Relaxed structures from a DFT study of interstitial Al at the Frank partial of interstitial type in Si (Fd-3m)

They can include metastable forms and reference structures, such as a clean host or a free molecule. Learned potentials proposed many of the starting structures, and made any amorphous part.

The defect in the dipole's cell (AlSi624, net moment 1 μB), relaxed in r2SCAN:
625
Lattice="20.0514 -20.3168 -0.0005 20.2121 20.3168 -0.0013 0 0 15.3992" pbc="T T T"
Si 25.355 -12.394 0.021
Si 18.643 -9.755 0.019
Si 14.113 -9.148 0.003
Si 20.892 -9.012 0.04
Si 14.133 -6.758 0.042
Si 25.555 6.785 0.042
Si 18.802 9.02 0.039
Si 25.588 9.178 0.002
Si 21.051 9.769 0.018
Si 14.341 12.397 0.022
Si 25.37 -10.051 0.06
Si 27.656 -9.524 0.105
Si 27.653 -7.142 0.123
Si 20.914 -6.662 0.08
Si 29.92 -6.57 0.136
Si 23.193 -5.98 0.102
Si 16.366 -5.892 0.068
Si 23.229 -3.607 0.142
Si 16.379 -3.513 0.119
Si 11.802 -2.806 0.12
Si 18.655 -2.737 0.13
Si 21.022 2.746 0.132
Si 23.294 3.529 0.124
Si 16.448 3.606 0.141
Si 23.323 5.908 0.067
Si 16.494 5.981 0.101
Si 9.775 6.561 0.133
Si 18.773 6.669 0.08
Si 12.04 7.142 0.121
Si 12.039 9.523 0.105
Si 14.323 10.054 0.06
Si 29.94 -4.175 0.186
Si 25.515 -2.907 0.172
Si 18.702 -0.366 0.195
Si 20.973 0.375 0.197
Si 14.162 2.897 0.169
Si 27.842 2.874 0.155
Si 9.756 4.165 0.177
Si 25.483 -0.494 0.292
Si 14.174 0.477 0.281
Si 11.915 -0.292 0.425
Si 27.728 0.269 0.475
Si 8.303 -1.34 1.472
Si 31.384 1.356 1.464
Si 6.016 -1.137 1.597
Si 33.672 1.148 1.596
Si 35.848 -1.947 1.736
Si 33.737 -1.113 1.662
Si 5.955 1.124 1.655
Si 3.846 1.955 1.738
Si 37.826 1.984 1.739
Si 22.093 18.347 1.731
Si 19.946 19.158 1.749
Si 19.758 -19.147 1.753
Si 17.56 -15.991 1.837
Si 6.395 -4.771 1.839
Si 8.511 -3.635 1.84
Si 31.18 3.653 1.836
Si 33.298 4.793 1.838
Si 22.138 16.005 1.834
Si 24.117 -16.062 1.869
Si 19.755 -15.201 1.854
Si 26.44 -13.253 1.945
Si 13.069 -13.196 1.866
Si 19.75 -12.87 1.898
Si 15.254 -12.223 1.888
Si 21.985 -12.144 1.92
Si 15.264 -9.865 1.925
Si 10.806 -9.564 1.89
Si 17.494 -9.015 1.947
Si 10.863 -7.189 1.887
Si 33.335 -4.739 1.902
Si 35.629 -4.248 1.868
Si 6.361 4.739 1.898
Si 28.837 7.209 1.883
Si 22.2 9.029 1.946
Si 28.895 9.587 1.886
Si 24.43 9.885 1.924
Si 17.711 12.152 1.92
Si 24.441 12.243 1.885
Si 19.946 12.882 1.896
Si 26.626 13.219 1.865
Si 13.254 13.253 1.947
Si 19.943 15.213 1.853
Si 28.74 -10.442 2.033
Si 22.006 -9.81 1.962
Si 24.282 -9.186 1.987
Si 31.003 -7.5 2.046
Si 24.303 -6.823 2.024
Si 17.513 -6.654 1.989
Si 12.977 -6.02 1.971
Si 19.775 -5.884 2.009
Si 12.969 -3.587 2.036
Si 19.914 5.893 2.008
Si 26.714 6.053 1.97
Si 13.107 6.208 2.049
Si 22.176 6.667 1.989
Si 15.387 6.827 2.023
Si 8.693 7.496 2.043
Si 15.412 9.19 1.987
Si 17.688 9.817 1.962
Si 10.955 10.44 2.034
Si 26.584 -6.208 2.05
Si 26.617 -3.803 2.087
Si 19.805 -3.521 2.051
Si 28.899 -3.17 2.145
Si 22.091 -2.794 2.071
Si 15.226 -2.73 2.051
Si 22.108 -0.418 2.129
Si 17.565 0.424 2.127
Si 24.436 2.736 2.058
Si 17.589 2.8 2.07
Si 10.79 3.157 2.137
Si 19.874 3.529 2.053
Si 26.674 3.623 2.089
Si 13.068 3.802 2.084
Si 15.302 -0.337 2.179
Si 24.37 0.341 2.188
Si 28.81 -0.737 2.447
Si 10.878 0.72 2.425
Si 8.829 -0.069 3.334
Si 30.86 0.08 3.328
Si 5.041 -1.93 3.544
Si 34.648 1.944 3.544
Si 32.531 -1.587 3.577
Si 2.886 -1.161 3.646
Si 36.804 1.172 3.643
Si 7.157 1.595 3.574
Si 20.766 -18.342 3.682
Si 36.845 -1.142 3.661
Si 2.851 1.153 3.664
Si 18.931 18.354 3.677
Si 20.831 -16 3.774
Si 23.047 -15.262 3.797
Si 16.46 -15.224 3.766
Si 16.421 -12.901 3.808
Si 23.076 -12.949 3.842
Si 18.636 -12.097 3.826
Si 11.95 -10.225 3.816
Si 9.713 -6.538 3.802
Si 5.191 -4.22 3.755
Si 9.735 -4.15 3.788
Si 32.247 -3.875 3.819
Si 7.444 3.881 3.819
Si 29.952 4.168 3.786
Si 34.501 4.235 3.753
Si 29.983 6.557 3.8
Si 32.11 7.729 3.795
Si 27.747 10.244 3.814
Si 21.059 12.11 3.825
Si 27.798 12.608 3.793
Si 23.272 12.917 3.806
Si 16.619 12.957 3.841
Si 23.234 15.239 3.764
Si 16.648 15.271 3.796
Si 18.865 16.011 3.773
Si 25.356 -12.394 3.871
Si 25.371 -10.051 3.91
Si 18.642 -9.757 3.868
Si 14.108 -9.155 3.853
Si 20.892 -9.011 3.89
Si 14.131 -6.764 3.893
Si 20.916 -6.661 3.93
Si 16.364 -5.894 3.918
Si 23.327 5.907 3.916
Si 18.772 6.669 3.93
Si 25.559 6.786 3.893
Si 18.802 9.02 3.889
Si 25.587 9.178 3.853
Si 21.051 9.769 3.867
Si 14.323 10.054 3.91
Si 14.34 12.397 3.872
Si 27.656 -9.523 3.954
Si 27.653 -7.141 3.971
Si 29.919 -6.565 3.986
Si 23.196 -5.975 3.952
Si 29.937 -4.17 4.033
Si 23.237 -3.6 3.992
Si 16.379 -3.515 3.969
Si 25.523 -2.893 4.02
Si 11.801 -2.807 3.97
Si 18.655 -2.738 3.98
Si 18.702 -0.367 4.045
Si 20.974 0.375 4.047
Si 21.022 2.747 3.983
Si 27.89 2.815 3.979
Si 14.161 2.897 4.019
Si 23.295 3.527 3.976
Si 16.445 3.606 3.991
Si 9.756 4.165 4.027
Si 16.493 5.981 3.951
Si 9.776 6.561 3.983
Si 12.04 7.142 3.971
Si 12.039 9.522 3.955
Si 25.509 -0.473 4.135
Si 14.173 0.477 4.131
Si 11.914 -0.293 4.275
Si 27.766 0.299 4.283
Si 8.304 -1.34 5.322
Si 31.385 1.353 5.32
Si 6.017 -1.137 5.447
Si 33.673 1.149 5.446
Si 33.736 -1.113 5.505
Si 5.959 1.124 5.505
Si 19.746 -19.147 5.598
Si 35.845 -1.946 5.586
Si 3.851 1.955 5.588
Si 37.81 1.982 5.579
Si 22.091 18.348 5.58
Si 19.944 19.158 5.597
Si 24.118 -16.061 5.718
Si 17.557 -15.993 5.684
Si 19.753 -15.202 5.703
Si 13.068 -13.201 5.715
Si 19.748 -12.871 5.747
Si 15.253 -12.226 5.737
Si 10.805 -9.566 5.74
Si 10.863 -7.191 5.736
Si 6.396 -4.773 5.689
Si 33.333 -4.733 5.747
Si 35.628 -4.247 5.717
Si 8.512 -3.635 5.69
Si 31.178 3.65 5.686
Si 6.362 4.739 5.748
Si 33.295 4.788 5.686
Si 28.83 7.212 5.734
Si 28.893 9.587 5.738
Si 24.441 12.245 5.735
Si 19.946 12.882 5.746
Si 26.627 13.217 5.714
Si 19.942 15.214 5.702
Si 22.137 16.006 5.683
Si 26.441 -13.252 5.795
Si 21.984 -12.145 5.769
Si 15.263 -9.867 5.775
Si 22.006 -9.81 5.811
Si 24.282 -9.185 5.836
Si 17.493 -9.016 5.796
Si 17.513 -6.654 5.838
Si 12.976 -6.021 5.821
Si 26.718 6.04 5.818
Si 22.177 6.667 5.837
Si 22.2 9.03 5.795
Si 15.412 9.19 5.836
Si 17.687 9.818 5.811
Si 24.428 9.889 5.772
Si 17.711 12.154 5.768
Si 13.253 13.258 5.795
Si 28.74 -10.441 5.882
Si 31.003 -7.499 5.893
Si 24.304 -6.822 5.873
Si 26.585 -6.205 5.899
Si 19.775 -5.883 5.858
Si 26.62 -3.798 5.935
Si 12.969 -3.588 5.885
Si 19.807 -3.52 5.9
Si 22.094 -2.792 5.919
Si 15.226 -2.731 5.901
Si 24.458 2.739 5.901
Si 17.586 2.799 5.919
Si 19.87 3.529 5.901
Si 26.714 3.603 5.885
Si 13.067 3.802 5.934
Si 19.914 5.893 5.857
Si 13.107 6.208 5.899
Si 15.387 6.827 5.872
Si 8.693 7.497 5.892
Si 10.956 10.44 5.883
Si 28.898 -3.154 5.988
Si 22.116 -0.416 5.977
Si 15.3 -0.337 6.029
Si 24.38 0.346 6.031
Si 17.563 0.424 5.976
Si 10.79 3.157 5.987
Si 28.81 -0.714 6.28
Si 10.878 0.72 6.275
Si 8.829 -0.07 7.184
Si 30.861 0.078 7.183
Si 5.041 -1.93 7.393
Si 32.534 -1.587 7.423
Si 7.157 1.595 7.425
Si 34.652 1.944 7.392
Si 20.765 -18.343 7.524
Si 2.886 -1.161 7.495
Si 36.845 -1.142 7.51
Si 2.85 1.153 7.51
Si 36.807 1.172 7.494
Si 18.932 18.354 7.527
Si 20.831 -16 7.622
Si 23.047 -15.263 7.646
Si 16.461 -15.223 7.614
Si 5.191 -4.22 7.604
Si 9.736 -4.149 7.638
Si 29.952 4.17 7.633
Si 34.503 4.235 7.6
Si 29.982 6.559 7.648
Si 32.11 7.728 7.643
Si 27.798 12.608 7.644
Si 23.234 15.24 7.614
Si 16.649 15.271 7.645
Si 18.865 16.011 7.622
Si 16.421 -12.901 7.657
Si 23.076 -12.949 7.69
Si 25.356 -12.394 7.72
Si 18.637 -12.097 7.675
Si 11.95 -10.225 7.666
Si 18.642 -9.756 7.718
Si 14.107 -9.156 7.702
Si 20.892 -9.011 7.739
Si 14.131 -6.764 7.742
Si 9.714 -6.537 7.651
Si 32.248 -3.874 7.668
Si 7.444 3.881 7.669
Si 25.557 6.789 7.733
Si 18.801 9.02 7.738
Si 25.587 9.18 7.698
Si 21.051 9.769 7.716
Si 27.747 10.244 7.665
Si 21.059 12.11 7.674
Si 14.34 12.399 7.72
Si 23.272 12.918 7.656
Si 16.619 12.957 7.691
Si 25.371 -10.051 7.758
Si 27.656 -9.522 7.803
Si 27.653 -7.141 7.819
Si 20.917 -6.66 7.779
Si 29.918 -6.563 7.83
Si 23.196 -5.974 7.8
Si 16.364 -5.895 7.767
Si 23.237 -3.599 7.841
Si 16.378 -3.515 7.818
Si 11.801 -2.806 7.82
Si 18.654 -2.738 7.829
Si 21.023 2.747 7.826
Si 27.888 2.822 7.814
Si 23.297 3.527 7.812
Si 16.446 3.606 7.841
Si 23.326 5.908 7.765
Si 16.494 5.981 7.8
Si 9.776 6.561 7.832
Si 18.772 6.67 7.778
Si 12.04 7.142 7.82
Si 12.039 9.522 7.803
Si 14.323 10.056 7.759
Si 29.937 -4.167 7.873
Si 25.523 -2.891 7.868
Si 18.701 -0.367 7.892
Si 20.973 0.375 7.89
Si 14.161 2.897 7.869
Si 9.756 4.165 7.877
Si 25.511 -0.471 7.983
Si 14.173 0.477 7.981
Si 11.915 -0.292 8.125
Si 27.767 0.307 8.126
Si 8.303 -1.339 9.171
Si 31.387 1.356 9.169
Si 6.016 -1.137 9.296
Si 33.675 1.148 9.293
Si 19.757 -19.147 9.444
Si 35.848 -1.947 9.436
Si 33.739 -1.114 9.351
Si 5.955 1.124 9.354
Si 3.846 1.955 9.437
Si 37.825 1.984 9.422
Si 22.093 18.347 9.43
Si 19.946 19.158 9.446
Si 17.56 -15.991 9.531
Si 6.396 -4.771 9.538
Si 8.512 -3.635 9.539
Si 31.184 3.653 9.532
Si 33.3 4.791 9.534
Si 22.138 16.005 9.533
Si 24.117 -16.062 9.568
Si 19.755 -15.201 9.551
Si 26.44 -13.252 9.644
Si 13.069 -13.198 9.565
Si 19.75 -12.87 9.595
Si 15.254 -12.224 9.586
Si 21.986 -12.144 9.618
Si 15.264 -9.865 9.624
Si 10.805 -9.563 9.589
Si 17.494 -9.015 9.646
Si 10.863 -7.189 9.586
Si 33.335 -4.734 9.594
Si 35.63 -4.247 9.567
Si 6.361 4.739 9.597
Si 28.837 7.212 9.584
Si 22.2 9.03 9.644
Si 28.896 9.588 9.59
Si 24.428 9.887 9.62
Si 17.712 12.153 9.617
Si 24.441 12.245 9.584
Si 19.946 12.882 9.596
Si 26.626 13.22 9.563
Si 13.254 13.257 9.644
Si 19.943 15.213 9.551
Si 28.74 -10.442 9.731
Si 22.006 -9.809 9.66
Si 24.283 -9.185 9.685
Si 31.003 -7.498 9.739
Si 24.303 -6.822 9.721
Si 17.513 -6.654 9.688
Si 26.585 -6.207 9.747
Si 12.977 -6.019 9.67
Si 19.775 -5.884 9.707
Si 12.97 -3.587 9.735
Si 19.805 -3.521 9.749
Si 24.44 2.74 9.744
Si 19.875 3.53 9.748
Si 26.677 3.637 9.685
Si 19.914 5.893 9.706
Si 26.712 6.062 9.662
Si 13.107 6.208 9.748
Si 22.175 6.668 9.685
Si 15.387 6.827 9.722
Si 8.693 7.496 9.742
Si 15.412 9.19 9.685
Si 17.688 9.817 9.66
Si 10.956 10.44 9.731
Si 26.618 -3.8 9.781
Si 28.901 -3.165 9.831
Si 22.091 -2.793 9.768
Si 15.227 -2.73 9.75
Si 22.106 -0.417 9.823
Si 17.566 0.424 9.825
Si 17.589 2.8 9.768
Si 10.79 3.157 9.837
Si 13.068 3.802 9.784
Si 15.302 -0.336 9.878
Si 24.366 0.345 9.87
Si 28.817 -0.721 10.122
Si 10.878 0.72 10.124
Si 8.828 -0.069 11.034
Si 30.872 0.069 11.025
Si 5.04 -1.93 11.243
Si 34.677 1.955 11.222
Si 32.543 -1.593 11.273
Si 2.885 -1.161 11.345
Si 36.826 1.173 11.336
Si 7.155 1.595 11.274
Si 20.764 -18.342 11.377
Si 36.848 -1.142 11.358
Si 2.849 1.153 11.362
Si 34.511 4.242 11.445
Si 18.934 18.353 11.376
Si 20.83 -16 11.472
Si 23.047 -15.263 11.495
Si 16.468 -15.22 11.463
Si 16.426 -12.898 11.505
Si 23.075 -12.949 11.541
Si 18.64 -12.096 11.524
Si 11.955 -10.213 11.515
Si 9.714 -6.535 11.5
Si 5.191 -4.22 11.454
Si 9.736 -4.148 11.487
Si 32.253 -3.88 11.52
Si 7.444 3.881 11.519
Si 29.96 4.189 11.478
Si 29.992 6.575 11.505
Si 32.118 7.744 11.493
Si 25.586 9.183 11.548
Si 27.745 10.249 11.512
Si 21.059 12.11 11.524
Si 27.797 12.612 11.492
Si 23.273 12.916 11.506
Si 16.62 12.955 11.539
Si 23.235 15.239 11.464
Si 16.651 15.269 11.493
Si 18.867 16.01 11.472
Si 25.356 -12.394 11.57
Si 25.37 -10.051 11.608
Si 18.642 -9.756 11.567
Si 14.112 -9.148 11.552
Si 20.892 -9.013 11.588
Si 14.133 -6.759 11.592
Si 20.913 -6.663 11.629
Si 16.366 -5.892 11.617
Si 27.838 2.859 11.633
Si 23.323 5.91 11.614
Si 18.773 6.669 11.628
Si 25.551 6.793 11.582
Si 18.802 9.02 11.588
Si 21.051 9.769 11.566
Si 14.324 10.054 11.608
Si 14.341 12.396 11.568
Si 27.656 -9.523 11.652
Si 27.652 -7.142 11.668
Si 29.919 -6.57 11.68
Si 23.192 -5.982 11.65
Si 29.941 -4.175 11.716
Si 23.226 -3.609 11.691
Si 16.38 -3.513 11.668
Si 25.512 -2.913 11.718
Si 11.801 -2.805 11.669
Si 18.655 -2.737 11.679
Si 18.703 -0.366 11.743
Si 20.975 0.376 11.743
Si 21.023 2.747 11.677
Si 14.162 2.897 11.718
Si 23.296 3.53 11.663
Si 16.448 3.606 11.69
Si 9.756 4.165 11.727
Si 16.494 5.981 11.65
Si 9.775 6.561 11.682
Si 12.04 7.142 11.67
Si 12.039 9.523 11.653
Si 25.453 -0.5 11.83
Si 14.174 0.477 11.831
Si 27.698 0.266 11.931
Si 11.915 -0.292 11.975
Si 8.303 -1.339 13.021
Si 31.523 1.35 12.998
Si 6.015 -1.137 13.146
Si 33.746 -1.131 13.203
Si 5.956 1.124 13.204
Si 33.798 1.133 13.155
Si 19.752 -19.147 13.297
Si 35.859 -1.956 13.286
Si 3.847 1.955 13.287
Si 37.818 1.984 13.279
Si 22.092 18.347 13.28
Si 19.945 19.158 13.298
Si 24.116 -16.062 13.418
Si 17.559 -15.99 13.384
Si 19.755 -15.202 13.402
Si 13.086 -13.165 13.413
Si 19.749 -12.87 13.446
Si 15.27 -12.209 13.436
Si 10.805 -9.559 13.438
Si 10.863 -7.186 13.435
Si 6.396 -4.771 13.389
Si 33.339 -4.742 13.444
Si 35.635 -4.255 13.418
Si 8.512 -3.635 13.389
Si 31.231 3.682 13.377
Si 6.361 4.739 13.447
Si 33.341 4.832 13.387
Si 28.827 7.225 13.429
Si 28.893 9.597 13.436
Si 24.442 12.243 13.435
Si 19.946 12.881 13.446
Si 26.626 13.219 13.414
Si 19.943 15.213 13.402
Si 22.138 16.005 13.383
Si 26.44 -13.252 13.494
Si 21.985 -12.145 13.469
Si 15.271 -9.854 13.474
Si 22.005 -9.81 13.511
Si 24.282 -9.187 13.536
Si 17.5 -9.01 13.496
Si 17.515 -6.649 13.538
Si 12.978 -6.018 13.52
Si 26.705 6.064 13.511
Si 22.176 6.667 13.537
Si 22.2 9.03 13.495
Si 15.412 9.19 13.536
Si 17.688 9.818 13.51
Si 24.429 9.885 13.473
Si 17.711 12.153 13.468
Si 13.256 13.251 13.493
Si 28.739 -10.441 13.582
Si 31.003 -7.498 13.592
Si 24.301 -6.825 13.572
Si 26.584 -6.213 13.599
Si 19.776 -5.882 13.558
Si 26.608 -3.808 13.636
Si 12.97 -3.585 13.584
Si 19.805 -3.519 13.6
Si 22.091 -2.793 13.619
Si 15.227 -2.729 13.6
Al 29.147 1.875 13.638
Si 24.433 2.743 13.601
Si 17.59 2.8 13.618
Si 19.876 3.53 13.6
Si 26.664 3.639 13.582
Si 13.068 3.802 13.634
Si 19.914 5.893 13.557
Si 13.107 6.208 13.598
Si 15.387 6.827 13.572
Si 8.693 7.496 13.592
Si 10.955 10.44 13.582
Si 28.899 -3.208 13.683
Si 22.108 -0.417 13.678
Si 15.302 -0.336 13.728
Si 24.368 0.344 13.738
Si 17.566 0.424 13.676
Si 10.79 3.157 13.686
Si 28.783 -0.753 14.011
Si 10.878 0.72 13.974
Si 8.828 -0.069 14.884
Si 30.89 0.066 14.858
Si 5.04 -1.93 15.093
Si 32.556 -1.613 15.129
Si 7.155 1.595 15.124
Si 34.684 1.957 15.119
Si 20.763 -18.343 15.228
Si 2.885 -1.161 15.195
Si 36.848 -1.142 15.212
Si 2.848 1.153 15.212
Si 36.831 1.172 15.203
Si 18.934 18.353 15.228
Si 20.83 -16 15.323
Si 23.047 -15.263 15.346
Si 16.47 -15.218 15.316
Si 5.191 -4.22 15.304
Si 9.736 -4.149 15.338
Si 29.949 4.207 15.343
Si 34.512 4.246 15.309
Si 29.997 6.593 15.336
Si 32.123 7.749 15.34
Si 27.797 12.611 15.344
Si 23.234 15.239 15.314
Si 16.651 15.268 15.348
Si 18.867 16.01 15.323
Si 16.425 -12.896 15.359
Si 23.075 -12.949 15.391
Si 18.64 -12.095 15.376
Si 11.956 -10.21 15.363
Si 9.714 -6.537 15.351
Si 32.254 -3.895 15.368
Si 7.444 3.881 15.369
Si 27.746 10.247 15.364
Si 21.059 12.11 15.375
Si 23.273 12.917 15.356
Si 16.62 12.955 15.391
